Relaxed surfaces of BaNiO2 (Cmcm)

Miller indices refer to the conventional cell with roughly a = 5.8 Å, b = 9.3 Å, c = 4.8 Å. A slab's termination, or an adsorbate's site, needn't be the most stable one. Unless it was free, the lattice is the bulk crystal's, which may come from another functional.

A (131) slab with O added as an adsorbate (16 Ba, 16 Ni and 33 O atoms, net moment 8 μB), relaxed in r2SCAN+U with the first 19 atoms held:
65
Lattice="7.4425 0 0 -1.6499 14.3364 0 0 0 25.2169" pbc="T T F"
Ba 5.149 10.161 6.836
O 0.071 11.114 6.92
O 1.46 4.499 7.354
Ni -0.703 12.654 7.431
Ni -0.035 5.453 7.507
O 4.856 12.513 7.936
O 5.624 5.611 8.039
O 4.154 8.029 8.002
O 5.047 0.624 8.14
Ba 1.959 2.167 8.079
Ba 1.289 9.151 8.176
Ni 6.779 0.049 8.428
Ni 5.932 7.392 8.394
O -0.483 13.895 8.813
Ba 3.05 5.773 8.927
O 0.237 6.906 8.871
O 6.116 9.201 9.009
O 7.01 1.791 9.105
Ba 2.143 13.069 9.062
Ni 4.392 8.855 9.645
Ni 5.257 1.538 9.697
O 3.47 1.224 10.293
O 2.644 8.542 10.276
O 1.955 3.55 10.399
Ba 6.626 4.59 10.359
O 1.149 10.835 10.514
Ba 5.8 11.933 10.535
Ni 3.693 2.985 10.885
Ni 2.909 10.289 10.909
O 4.661 9.69 11.29
O 5.435 2.452 11.375
O 3.885 4.769 11.425
Ba -0.197 8.681 11.409
Ba 0.74 1.446 11.463
O 3.127 12.059 11.522
Ni 2.131 4.429 12.047
Ni 1.387 11.672 12.184
Ba 3.486 7.4 12.534
Ba 4.615 0.179 12.58
O 0.416 4.053 12.745
O 6.298 6.359 12.743
O -0.327 11.302 12.826
O 5.581 13.643 12.882
Ni 0.571 5.864 13.288
Ni -0.151 13.082 13.397
O 2.333 5.303 13.665
Ba 4.985 4.387 13.786
O 0.631 7.668 13.83
O 1.582 12.515 13.88
O 1.711 0.553 13.959
O 3.215 9.19 14.116
Ba 4.527 11.382 14.075
Ni 6.321 7.511 14.285
Ni 7.343 0.301 14.503
O 4.769 6.965 14.914
Ba 1.63 3.146 15.036
O 3.944 14.239 15.05
Ba 1.095 9.945 15.14
O 6.14 9.011 15.356
O 4.019 2.318 15.483
Ni 4.257 8.746 15.554
Ni 5.674 1.7 15.852
Ba 1.558 14.102 15.886
O 0.027 1.447 15.979
O 3.579 10.21 16.315

A (131) slab with O added as an adsorbate (16 Ba, 16 Ni and 33 O atoms, net moment 6 μB), relaxed in r2SCAN+U with the first 19 atoms held:
65
Lattice="7.4425 0 0 -1.6499 14.3364 0 0 0 25.2169" pbc="T T F"
Ba 5.149 10.161 6.836
O 0.071 11.114 6.92
O 1.46 4.499 7.354
Ni -0.703 12.654 7.431
Ni -0.035 5.453 7.507
O 4.856 12.513 7.936
O 5.624 5.611 8.039
O 4.154 8.029 8.002
O 5.047 0.624 8.14
Ba 1.959 2.167 8.079
Ba 1.289 9.151 8.176
Ni 6.779 0.049 8.428
Ni 5.932 7.392 8.394
O -0.483 13.895 8.813
Ba 3.05 5.773 8.927
O 0.237 6.906 8.871
O 6.116 9.201 9.009
O 7.01 1.791 9.105
Ba 2.143 13.069 9.062
Ni 4.392 8.851 9.648
Ni 5.258 1.534 9.698
O 3.471 1.216 10.296
O 2.647 8.538 10.281
O 1.955 3.542 10.396
Ba 6.627 4.572 10.35
O 1.154 10.839 10.507
Ba 5.801 11.923 10.515
Ni 3.695 2.978 10.885
Ni 2.911 10.286 10.909
O 4.66 9.687 11.296
O 5.435 2.446 11.373
O 3.882 4.762 11.429
Ba -0.206 8.688 11.422
Ba 0.748 1.43 11.452
O 3.135 12.058 11.519
Ni 2.131 4.412 12.046
Ni 1.392 11.682 12.17
Ba 4.628 0.177 12.582
Ba 3.476 7.405 12.577
O 0.41 4.036 12.745
O 6.32 6.372 12.736
O -0.323 11.313 12.811
O 5.578 13.64 12.886
Ni 0.591 5.845 13.285
Ni -0.15 13.087 13.391
O 2.335 5.27 13.669
O 0.734 7.651 13.745
Ba 4.975 4.382 13.806
O 1.582 12.52 13.87
O 1.704 0.552 13.964
O 3.221 9.26 14.104
Ba 4.562 11.357 14.056
Ni 6.39 7.431 14.271
Ni 7.339 0.287 14.512
O 4.786 6.848 14.917
Ba 1.621 3.122 15.033
O 6.099 9.008 15.075
Ba 1.064 9.949 15.052
O 3.946 14.214 15.065
O 4.017 2.295 15.493
Ni 4.229 8.618 15.546
Ni 5.673 1.679 15.862
Ba 1.553 14.096 15.881
O 0.024 1.425 15.996
O 3.479 10.084 16.337

A (131) slab with O2H added as an adsorbate (16 Ba, 1 H, 16 Ni and 34 O atoms, net moment 9 μB), relaxed in r2SCAN+U with the first 19 atoms held:
67
Lattice="7.4425 0 0 -1.6499 14.3364 0 0 0 25.2169" pbc="T T F"
Ba 5.149 10.161 6.836
O 0.071 11.114 6.92
O 1.46 4.499 7.354
Ni -0.703 12.654 7.431
Ni -0.035 5.453 7.507
O 4.856 12.513 7.936
O 5.624 5.611 8.039
O 4.154 8.029 8.002
O 5.047 0.624 8.14
Ba 1.959 2.167 8.079
Ba 1.289 9.151 8.176
Ni 6.779 0.049 8.428
Ni 5.932 7.392 8.394
O -0.483 13.895 8.813
Ba 3.05 5.773 8.927
O 0.237 6.906 8.871
O 6.116 9.201 9.009
O 7.01 1.791 9.105
Ba 2.143 13.069 9.062
Ni 5.27 1.512 9.708
Ni 4.386 8.828 9.669
O 3.487 1.177 10.309
O 2.653 8.496 10.297
O 1.994 3.516 10.371
Ba 6.619 4.568 10.375
Ba 5.874 11.849 10.44
O 1.136 10.799 10.487
Ni 3.725 2.953 10.873
Ni 2.886 10.247 10.908
Ba -0.201 8.503 11.331
O 5.458 2.407 11.386
O 3.929 4.749 11.384
O 4.624 9.668 11.352
Ba 0.752 1.433 11.464
O 3.107 12.014 11.517
Ni 2.195 4.389 12.018
Ni 1.37 11.627 12.161
Ba 4.627 0.155 12.592
O 6.406 6.274 12.635
O 0.485 3.984 12.732
Ba 3.379 7.51 12.812
O -0.344 11.246 12.801
O 5.559 13.575 12.868
Ni 0.663 5.812 13.222
Ni -0.17 13.032 13.374
O 2.413 5.244 13.641
O 0.789 7.676 13.622
Ba 5.049 4.364 13.765
Ba 4.571 11.211 13.785
O 1.688 0.495 13.931
O 1.564 12.463 13.853
Ni 6.42 7.413 14.144
Ni 7.327 0.227 14.498
O 4.843 6.733 14.797
O 3.33 9.303 14.909
Ba 0.922 9.882 14.949
Ba 1.636 3.151 15.037
O 3.938 14.148 15.072
O 6.2 8.87 15.331
O 4.004 2.221 15.458
Ni 5.671 1.632 15.838
Ni 4.522 8.289 15.847
Ba 1.512 14.105 15.858
O 0.029 1.394 15.954
O 4.229 7.8 17.589
O 4.428 9.017 18.36
H 3.58 9.066 18.818

A (131) slab with O2H added as an adsorbate (16 Ba, 1 H, 16 Ni and 34 O atoms, net moment 9 μB), relaxed in r2SCAN+U with the first 19 atoms held:
67
Lattice="7.4425 0 0 -1.6499 14.3364 0 0 0 25.2169" pbc="T T F"
Ba 5.149 10.161 6.836
O 0.071 11.114 6.92
O 1.46 4.499 7.354
Ni -0.703 12.654 7.431
Ni -0.035 5.453 7.507
O 4.856 12.513 7.936
O 5.624 5.611 8.039
O 4.154 8.029 8.002
O 5.047 0.624 8.14
Ba 1.959 2.167 8.079
Ba 1.289 9.151 8.176
Ni 6.779 0.049 8.428
Ni 5.932 7.392 8.394
O -0.483 13.895 8.813
Ba 3.05 5.773 8.927
O 0.237 6.906 8.871
O 6.116 9.201 9.009
O 7.01 1.791 9.105
Ba 2.143 13.069 9.062
Ni 5.256 1.532 9.699
Ni 4.393 8.842 9.654
O 3.47 1.211 10.295
Ba 6.622 4.561 10.349
O 2.65 8.523 10.285
O 1.951 3.539 10.394
O 1.152 10.823 10.489
Ba 5.818 11.905 10.488
Ni 3.69 2.975 10.884
Ni 2.909 10.276 10.898
O 4.658 9.682 11.306
Ba 0.752 1.419 11.449
O 5.431 2.441 11.374
O 3.876 4.758 11.426
Ba -0.203 8.651 11.408
O 3.131 12.051 11.5
Ni 2.126 4.409 12.043
Ni 1.39 11.667 12.153
Ba 4.632 0.165 12.583
Ba 3.448 7.437 12.636
O 0.405 4.028 12.743
O 6.312 6.366 12.743
O -0.322 11.286 12.796
O 5.579 13.622 12.867
Ni 0.583 5.835 13.288
Ni -0.151 13.066 13.378
O 2.327 5.261 13.671
Ba 4.972 4.36 13.798
O 0.722 7.642 13.752
O 1.583 12.503 13.852
O 1.705 0.526 13.956
Ba 4.566 11.287 13.954
O 3.19 9.283 14.179
Ni 6.384 7.402 14.293
Ni 7.341 0.258 14.503
Ba 1.623 3.096 15.028
O 4.802 6.767 14.952
Ba 1.032 9.952 15.019
O 6.083 8.988 15.097
O 3.949 14.183 15.056
O 4.015 2.259 15.482
Ni 4.246 8.529 15.609
Ni 5.675 1.65 15.852
Ba 1.565 14.062 15.878
O 0.026 1.394 15.988
O 3.436 10.133 16.48
O 3.585 10.423 17.927
H 4.517 10.666 17.966

A (131) slab with O2H added as an adsorbate (16 Ba, 1 H, 16 Ni and 34 O atoms, net moment 7 μB), relaxed in r2SCAN+U with the first 19 atoms held:
67
Lattice="7.4425 0 0 -1.6499 14.3364 0 0 0 25.2169" pbc="T T F"
Ba 5.149 10.161 6.836
O 0.071 11.114 6.92
O 1.46 4.499 7.354
Ni -0.703 12.654 7.431
Ni -0.035 5.453 7.507
O 4.856 12.513 7.936
O 5.624 5.611 8.039
O 4.154 8.029 8.002
O 5.047 0.624 8.14
Ba 1.959 2.167 8.079
Ba 1.289 9.151 8.176
Ni 6.779 0.049 8.428
Ni 5.932 7.392 8.394
O -0.483 13.895 8.813
Ba 3.05 5.773 8.927
O 0.237 6.906 8.871
O 6.116 9.201 9.009
O 7.01 1.791 9.105
Ba 2.143 13.069 9.062
Ni 5.272 1.516 9.701
Ni 4.381 8.845 9.663
O 3.486 1.195 10.294
O 2.013 3.533 10.347
O 2.645 8.524 10.3
Ba 6.63 4.586 10.367
O 1.111 10.809 10.519
Ba 5.848 11.87 10.485
Ni 3.739 2.966 10.852
Ni 2.874 10.275 10.912
O 4.617 9.695 11.331
O 5.465 2.42 11.381
O 3.957 4.759 11.366
Ba -0.226 8.546 11.377
Ba 0.74 1.455 11.451
O 3.071 12.058 11.514
Ni 2.223 4.392 11.994
Ni 1.349 11.635 12.187
Ba 4.554 0.228 12.582
O 0.513 3.976 12.703
O 6.417 6.308 12.674
Ba 3.418 7.564 12.81
O 5.579 13.629 12.837
O -0.367 11.255 12.856
Ni 0.701 5.794 13.199
Ni -0.17 13.049 13.391
O 2.452 5.238 13.619
O 0.864 7.616 13.659
Ba 5.024 4.415 13.759
O 1.701 0.521 13.929
Ba 4.407 11.514 13.931
O 1.564 12.468 13.886
Ni 6.559 7.262 14.3
Ni 7.328 0.275 14.468
O 3.424 9.29 14.842
O 4.852 6.932 14.87
Ba 1.625 3.163 15.018
Ba 0.932 9.836 14.974
O 3.927 14.183 15.025
O 3.997 2.261 15.442
Ni 4.917 8.64 15.602
Ni 5.656 1.655 15.814
O 0.013 1.423 15.937
O -0.816 8.237 15.87
Ba 1.478 14.108 15.878
O 5.106 10.38 16.339
O -1.055 10.622 17.015
H -0.889 9.731 17.367

A (131) slab with O2H added as an adsorbate (16 Ba, 1 H, 16 Ni and 34 O atoms, net moment 7 μB), relaxed in r2SCAN+U with the first 19 atoms held:
67
Lattice="7.4425 0 0 -1.6499 14.3364 0 0 0 25.2169" pbc="T T F"
Ba 5.149 10.161 6.836
O 0.071 11.114 6.92
O 1.46 4.499 7.354
Ni -0.703 12.654 7.431
Ni -0.035 5.453 7.507
O 4.856 12.513 7.936
O 5.624 5.611 8.039
O 4.154 8.029 8.002
O 5.047 0.624 8.14
Ba 1.959 2.167 8.079
Ba 1.289 9.151 8.176
Ni 6.779 0.049 8.428
Ni 5.932 7.392 8.394
O -0.483 13.895 8.813
Ba 3.05 5.773 8.927
O 0.237 6.906 8.871
O 6.116 9.201 9.009
O 7.01 1.791 9.105
Ba 2.143 13.069 9.062
Ni 5.272 1.517 9.701
Ni 4.381 8.844 9.663
O 3.486 1.195 10.294
O 2.012 3.532 10.349
O 2.645 8.524 10.298
Ba 6.629 4.588 10.363
O 1.113 10.809 10.52
Ba 5.845 11.871 10.485
Ni 3.739 2.966 10.852
Ni 2.875 10.273 10.914
O 4.618 9.692 11.331
Ba 0.739 1.452 11.447
O 5.465 2.422 11.38
O 3.956 4.758 11.367
Ba -0.228 8.544 11.374
O 3.073 12.055 11.516
Ni 2.221 4.391 11.995
Ni 1.351 11.633 12.188
Ba 4.551 0.233 12.581
O 0.511 3.976 12.702
O 6.417 6.309 12.676
Ba 3.412 7.561 12.801
O 5.581 13.627 12.836
O -0.366 11.251 12.855
Ni 0.699 5.794 13.199
Ni -0.168 13.046 13.391
O 2.45 5.237 13.619
O 0.86 7.614 13.665
Ba 5.022 4.413 13.758
O 1.703 0.52 13.927
Ba 4.405 11.519 13.94
O 1.567 12.466 13.888
Ni 6.554 7.258 14.303
Ni 7.33 0.274 14.466
O 3.409 9.285 14.832
O 4.843 6.929 14.858
Ba 1.625 3.164 15.019
Ba 0.936 9.833 14.968
O 3.929 14.178 15.023
O 3.995 2.257 15.44
Ni 4.902 8.637 15.592
Ni 5.654 1.651 15.812
O 0.012 1.425 15.932
O -0.831 8.224 15.883
Ba 1.474 14.105 15.882
O 5.108 10.371 16.332
O -1.058 10.555 17.038
H -0.859 9.616 17.217

A (131) slab (16 Ba, 16 Ni and 32 O atoms, net moment 8 μB), relaxed in r2SCAN+U with the first 19 atoms held:
64
Lattice="7.4425 0 0 -1.6499 14.3364 0 0 0 25.2169" pbc="T T F"
Ba 5.149 10.161 6.836
O 0.071 11.114 6.92
O 1.46 4.499 7.354
Ni -0.703 12.654 7.431
Ni -0.035 5.453 7.507
O 4.856 12.513 7.936
O 5.624 5.611 8.039
O 4.154 8.029 8.002
O 5.047 0.624 8.14
Ba 1.959 2.167 8.079
Ba 1.289 9.151 8.176
Ni 6.779 0.049 8.428
Ni 5.932 7.392 8.394
O -0.483 13.895 8.813
Ba 3.05 5.773 8.927
O 0.237 6.906 8.871
O 6.116 9.201 9.009
O 7.01 1.791 9.105
Ba 2.143 13.069 9.062
Ni 5.273 1.512 9.703
Ni 4.382 8.834 9.672
O 3.488 1.182 10.302
O 2.651 8.5 10.308
O 2.009 3.522 10.353
Ba 6.625 4.589 10.376
Ba 5.878 11.839 10.433
O 1.114 10.795 10.496
Ni 3.736 2.959 10.857
Ni 2.868 10.253 10.911
O 5.466 2.413 11.378
O 3.948 4.753 11.366
Ba -0.206 8.505 11.364
O 4.61 9.684 11.352
Ba 0.74 1.445 11.45
O 3.072 12.036 11.508
Ni 2.216 4.385 12.002
Ni 1.339 11.63 12.164
Ba 4.581 0.215 12.587
O 6.431 6.291 12.641
O 0.508 3.97 12.714
O -0.38 11.256 12.82
O 5.554 13.613 12.846
Ba 3.421 7.524 12.859
Ni 0.696 5.8 13.204
Ni -0.186 13.044 13.371
O 2.443 5.229 13.627
O 0.849 7.642 13.642
Ba 5.066 4.367 13.757
Ba 4.427 11.363 13.771
O 1.55 12.474 13.849
O 1.686 0.511 13.92
Ni 6.512 7.305 14.258
Ni 7.324 0.24 14.487
O 4.877 6.672 14.833
Ba 1.637 3.15 15.013
O 3.358 9.422 14.982
Ba 0.906 9.835 14.969
O 3.938 14.131 15.059
O 3.998 2.203 15.465
Ni 4.639 8.354 15.706
O -0.961 8.486 15.719
Ni 5.665 1.613 15.837
Ba 1.487 14.099 15.849
O 0.025 1.39 15.957

A (121) slab (16 Ba, 16 Ni and 32 O atoms), relaxed in r2SCAN+U with the first 26 atoms held:
64
Lattice="7.4425 0 0 1.3809 11.7762 0 0 0 26.9269" pbc="T T F"
Ni 0 0 11.314
Ni 0.69 5.888 11.314
Ba 5.169 4.203 11.483
O 2.417 5.238 11.688
O 7.097 11.264 11.862
O 0.902 7.536 12.199
O 4.2 1.786 12.373
Ba 1.448 2.82 12.578
Ni 5.927 1.135 12.747
Ni 6.618 7.024 12.747
Ba 4.344 11.227 12.916
O 0.211 0.485 13.121
O 4.891 6.511 13.295
O 6.138 2.784 13.632
O 3.375 8.81 13.806
Ba 8.066 9.844 14.011
Ni 4.412 2.271 14.18
Ni 5.102 8.159 14.18
Ba 2.139 6.474 14.349
O 6.829 7.508 14.554
O 2.685 1.758 14.728
O 5.313 9.807 15.065
O 1.17 4.057 15.239
Ba 5.86 5.091 15.444
Ni 2.896 3.406 15.613
Ni 3.587 9.294 15.613
O 5.925 8.095 8.144
O 2.119 3.913 8.168
Ni 3.901 3.619 8.39
Ba 6.384 5.692 8.403
Ba 0.452 2.074 8.737
O 5.512 2.881 8.705
Ni 4.404 8.843 8.67
O 2.605 9.034 9.067
O 3.947 5.125 9.358
O 8.561 11.377 9.533
Ni 2.892 10.716 9.75
Ba 4.407 0.65 9.875
Ni 2.22 4.626 9.888
Ba 7.502 9.001 9.911
O 4.645 10.038 10.041
O 7.882 4.257 10.4
O 1.726 0.583 10.715
O 6.409 6.532 10.958
Ba 3.57 7.573 11.172
Ba 7.459 1.721 15.755
O 4.62 2.762 15.969
O 1.861 8.711 16.212
O 3.147 5.038 16.527
O 7.765 11.033 16.886
Ba 3.527 0.293 17.016
Ni 1.367 4.668 17.039
Ba 6.622 8.645 17.052
Ni 2.075 10.354 17.177
O 3.849 9.694 17.394
O 7.082 4.169 17.568
O 0.982 0.261 17.86
O 5.518 6.413 18.222
Ba 3.135 7.22 18.19
Ni 6.625 0.451 18.257
Ba 4.646 3.602 18.524
Ni 7.128 5.675 18.537
O 5.104 1.2 18.783
O 1.468 5.381 18.759

A (312) slab (14 Ba, 14 Ni and 28 O atoms), relaxed in r2SCAN+U:
56
Lattice="7.2155 0 0 -0.5023 11.8462 0 0 0 25.3193" pbc="T T F"
O 7.111 0.611 7.871
O 0.632 5.353 8.168
Ba 3.716 10.818 8.195
Ni 1.578 1.233 8.26
Ni 1.586 6.938 8.366
O 2.388 8.562 8.407
O 3.366 1.522 8.48
Ba 5.866 2.873 8.497
O 5.256 5.26 9.413
Ni 7.205 0.055 9.641
Ba 2.484 4.001 9.554
O 5.799 10.244 9.561
Ni -0.213 5.927 9.705
O 0.804 1.777 9.805
O 1.561 6.502 10.124
Ba 4.155 7.694 10.093
Ba 0.779 9.037 10.734
O 3.375 10.285 10.847
O 4.6 3.17 11.083
Ni 5.449 4.848 11.208
Ni 5.142 10.872 11.179
O 6.232 6.561 11.331
Ba 2.8 0.882 11.451
O -0.3 11.434 11.463
O 2.077 3.348 12.267
Ba 6.622 1.934 12.476
O 2.761 8.124 12.509
Ni 3.838 3.886 12.66
Ni 3.587 9.81 12.66
Ba 1.055 5.838 12.843
O 4.413 11.495 12.81
O 5.599 4.424 13.052
Ba 4.876 6.891 13.868
O 0.259 8.185 13.857
O 1.444 1.212 13.988
Ni 2.227 2.925 14.112
Ni 2.032 8.747 14.141
O 3.077 4.603 14.236
O 3.799 9.334 14.472
Ba 6.395 10.582 14.586
Ba 3.522 0.079 15.226
O 6.116 1.271 15.195
O 6.872 5.996 15.514
Ni 0.674 1.846 15.615
Ni 0.471 7.718 15.679
Ba 5.193 3.772 15.765
O 1.375 9.375 15.758
O 2.42 2.513 15.907
Ba 1.811 4.9 16.822
O 4.31 6.251 16.839
O 4.786 11.057 16.912
Ni 6.09 0.835 16.954
Ni 6.098 6.54 17.059
Ba 3.458 8.801 17.125
O 7.044 2.42 17.151
O 0.566 7.162 17.448

A (241) slab (28 Ba, 28 Ni and 56 O atoms), relaxed in r2SCAN+U with the first 38 atoms held:
112
Lattice="10.8504 0 0 4.3072 13.7733 0 0 0 27.6022" pbc="T T F"
Ba 8.667 1.265 11.898
Ba 10.821 8.151 11.898
Ni 5.272 0.998 12.12
Ni 7.426 7.885 12.12
Ba 1.876 0.732 12.343
Ba 4.03 7.619 12.343
O 6.633 6.293 12.738
O 8.786 13.18 12.738
O 10.705 2.791 12.942
O 12.859 9.678 12.942
O 4.071 2.167 12.979
Ni 8.465 5.922 12.961
O 6.225 9.053 12.979
Ni 10.619 12.809 12.961
O 10.297 5.551 13.183
O 12.451 12.438 13.183
Ba 2.049 4.226 13.579
Ba 4.203 11.113 13.579
Ni 9.504 3.959 13.801
Ni 11.658 10.846 13.801
Ba 6.109 3.693 14.023
Ba 8.263 10.58 14.023
O 8.712 2.368 14.419
O 10.865 9.254 14.419
Ni 10.544 1.997 14.642
O 4.087 5.752 14.623
Ni 12.697 8.883 14.642
O 6.241 12.639 14.623
O 8.303 5.128 14.66
O 10.457 12.014 14.66
O 1.526 1.626 14.864
O 3.679 8.512 14.864
Ba 4.128 0.3 15.26
Ba 6.282 7.187 15.26
Ni 0.733 0.034 15.482
Ni 2.886 6.921 15.482
Ba 10.341 6.654 15.704
Ba 12.495 13.541 15.704
Ni 8.029 5.224 7.932
O 7.069 6.795 8.079
O 9.679 4.584 8.182
O 13.387 8.475 8.304
O 7.526 3.52 8.364
Ba 4.977 8.582 8.494
Ba 2.438 2.138 8.62
Ni 9.263 2.837 8.638
Ni 11.825 9.25 8.783
O 11.004 2.304 8.879
Ba 6.451 1.541 9.038
Ba 8.815 8.294 9.022
O 8.89 1.093 9.366
O 11.334 7.655 9.442
O 10.584 10.42 9.392
O 4.375 3.705 9.578
O 6.54 10.742 9.597
Ni 10.723 0.637 9.689
Ni 2.281 7.217 9.677
O 5.996 13.703 9.746
O 4.057 6.594 9.853
Ba 6.386 5.241 10.229
Ba 8.72 11.89 10.304
Ni 5.268 11.994 10.282
Ni 3.204 4.975 10.367
Ba 10.77 4.665 10.52
Ba 12.849 11.446 10.71
O 2.417 3.382 11.026
O 4.555 10.372 11.009
O 14.791 13.091 11.039
O 1.998 6.143 11.216
Ni 4.227 2.964 11.261
O 8.638 6.733 11.268
Ni 6.359 9.928 11.258
O 10.767 13.584 11.252
O 6.076 2.559 11.455
O 8.202 9.481 11.454
O 2.083 5.36 16.148
O 4.264 12.211 16.148
O 10.371 1.186 16.334
Ni 3.932 4.955 16.341
Ni 6.107 11.764 16.344
O 6.16 1.775 16.387
O 12.549 8.108 16.351
O 5.741 4.537 16.576
O 8.525 8.602 16.563
O 7.911 11.32 16.593
Ba 10.467 10.246 16.892
Ba 8.239 3.254 17.082
Ni 4.954 2.944 17.235
Ni 7.197 9.698 17.32
Ba 3.746 9.802 17.299
Ba 1.773 2.678 17.373
O 4.101 1.325 17.749
Ni 5.877 0.702 17.925
Ni 8.286 7.282 17.914
O 6.469 7.989 17.857
O 3.783 4.214 18.024
O 5.925 10.95 18.005
O 7.675 0.264 18.16
O 10.119 6.825 18.236
O 12.732 11.273 18.21
Ba 12.557 6.377 18.565
Ba 14.501 13.399 18.58
O 8.005 5.615 18.723
Ni 11.491 12.442 18.819
Ni 9.745 5.082 18.964
Ba 5.72 5.781 18.982
Ba 7.489 13.11 19.108
O 11.483 4.399 19.238
O 9.929 13.218 19.298
O 9.329 3.335 19.42
O 1.09 1.124 19.524
Ni 10.98 2.695 19.67

A (332) slab (32 Ba, 32 Ni and 64 O atoms), relaxed in r2SCAN+U with the first 48 atoms held:
128
Lattice="10.8641 0 0 -0.6124 17.2571 0 0 0 26.6031" pbc="T T F"
Ni 2.41 0.786 11.383
Ni 7.842 0.786 11.383
Ni 4.82 9.415 11.383
Ni 10.252 9.415 11.383
O 3.525 10.777 11.494
O 8.957 10.777 11.494
O 1.831 16.239 11.919
O 7.263 16.239 11.919
Ba 2.098 13.305 12.004
Ba 7.53 13.305 12.004
Ba 4.52 16.114 12.102
Ba 9.952 16.114 12.102
O 4.786 13.18 12.187
O 10.218 13.18 12.187
O 3.704 1.384 12.613
O 9.136 1.384 12.613
Ni 2.41 2.747 12.723
Ni 7.842 2.747 12.723
Ni 4.82 11.375 12.723
Ni 10.252 11.375 12.723
O 1.116 4.109 12.833
O 6.548 4.109 12.833
Ba 5.12 6.637 13.344
Ba 10.552 6.637 13.344
O 4.853 9.571 13.259
O 10.285 9.571 13.259
Ba 2.11 9.446 13.442
Ba 7.542 9.446 13.442
O 2.377 6.512 13.527
O 7.809 6.512 13.527
O 0.682 11.973 13.953
O 6.114 11.973 13.953
Ni 2.41 4.707 14.063
Ni 7.842 4.707 14.063
Ni 4.82 13.336 14.063
Ni 10.252 13.336 14.063
O 3.525 14.699 14.173
O 8.957 14.699 14.173
O 2.443 2.903 14.599
O 7.875 2.903 14.599
Ba 2.098 17.226 14.684
Ba 7.53 17.226 14.684
Ba 5.132 2.778 14.782
Ba 10.564 2.778 14.782
O 4.786 17.101 14.867
O 10.218 17.101 14.867
O 3.704 5.305 15.293
O 9.136 5.305 15.293
Ba 1.998 1.237 8.071
Ba 4.506 16.349 8.134
O 6.924 15.486 8.235
O 1.825 15.778 8.195
O 4.333 1.376 8.28
Ba 7.594 2.391 8.277
O 9.927 3.458 8.416
O 6.128 4.285 8.734
Ni 7.372 13.793 8.688
Ni 2.077 14.009 8.677
Ni 9.67 5.206 8.773
O 3.535 6.862 8.848
O 8.951 6.918 8.83
Ni 4.775 5.446 8.861
O 7.357 12.002 9.009
O 1.925 12.245 9.076
Ba 2.123 9.343 9.298
Ba 7.584 9.295 9.256
O 10.234 9.326 9.528
O 4.778 9.356 9.522
Ba 4.632 12.176 9.589
Ba 10.003 12.273 9.561
Ni 10.302 7.467 9.938
O 8.421 14.535 9.944
Ni 4.817 7.525 10.006
O 3.152 14.694 9.952
Ni 7.156 15.939 10.027
Ni 1.773 16.016 10.049
O 6.625 0.184 10.086
O 1.145 0.178 10.174
O 10.31 5.624 10.433
Ba 4.976 2.578 10.482
O 4.796 5.743 10.643
Ba 10.537 2.801 10.818
Ba 7.458 5.582 10.757
Ba 2.124 5.66 10.791
O 2.326 2.6 10.851
O 7.782 2.592 10.865
O 0.741 8.069 11.222
O 6.161 8.11 11.238
Ni 2.403 6.659 15.409
Ni 7.838 6.684 15.418
Ni 4.812 15.288 15.429
Ni 10.232 15.305 15.431
O 1.074 7.986 15.546
O 6.52 8.058 15.587
O 4.859 13.463 15.898
O 10.29 13.49 15.917
Ba -0.251 10.545 16.043
Ba 5.147 10.497 16.015
Ba 2.16 13.366 16.005
O 2.419 10.395 16.136
Ba 7.471 13.499 16.243
O 7.807 10.484 16.437
O 6.109 15.92 16.584
Ni 5.599 0.094 16.677
O 0.619 15.829 16.67
Ni 0.115 0.097 16.764
O 9.702 1.525 16.828
Ni 2.407 8.603 16.773
Ni 7.834 8.638 16.867
O 4.331 1.32 16.994
Ba 8.154 3.865 17.263
Ba 2.525 4.015 17.258
O 2.463 6.764 17.266
O 7.894 6.782 17.265
Ba 10.525 6.84 17.55
Ba 5.147 6.87 17.57
O -0.053 4.032 17.776
O 5.487 4.222 17.823
Ni 5.162 2.524 17.916
O 3.684 9.275 17.924
Ni 2.525 10.75 17.911
O 9.227 9.132 17.958
Ni 10.765 2.219 18.099
Ni 8.556 10.865 18.062
O 1.334 12.076 18.084
O 8.455 12.599 18.41
O 0.325 0.558 18.489
Ba -0.323 13.918 18.535

A (112) slab (10 Ba, 10 Ni and 20 O atoms), relaxed in r2SCAN+U:
40
Lattice="5.4321 0 0 -0.6124 10.8331 0 0 0 25.8772" pbc="T T F"
O 3.581 3.164 8.016
O 4.694 8.062 8.359
Ba 2.024 7.636 8.484
Ni 2.385 4.172 8.713
Ni -0.401 9.743 8.682
Ba 2.796 1.046 9.038
O 0.07 0.737 9.085
O 1.202 5.495 9.417
O 0.765 9.692 10.057
Ba 5.133 3.416 10.194
O 2.415 3.555 10.425
Ni 2.436 5.402 10.804
Ni -0.575 10.826 10.798
O 2.369 7.231 11.215
Ba -0.354 7.48 11.212
O 4.172 1.139 11.531
O 3.707 5.329 12.19
O 4.854 10.044 12.501
Ba 2.103 9.88 12.716
Ni 0 1.041 12.939
Ni 2.41 6.458 12.939
Ba 2.717 3.035 13.161
O -0.034 2.871 13.376
O 1.112 7.587 13.687
O 1.26 0.943 14.346
Ba -0.258 5.435 14.665
O 2.451 5.684 14.662
Ni -0.037 2.089 15.079
Ni 2.383 7.513 15.073
O 2.405 9.36 15.452
Ba -0.313 9.5 15.683
O 4.054 3.223 15.82
O 3.617 7.42 16.46
Ba 2.636 1.037 16.839
O -0.07 1.345 16.792
Ni 5.22 3.172 17.195
Ni 2.435 8.743 17.164
Ba 2.796 5.279 17.393
O 0.126 4.853 17.518
O 1.239 9.751 17.861
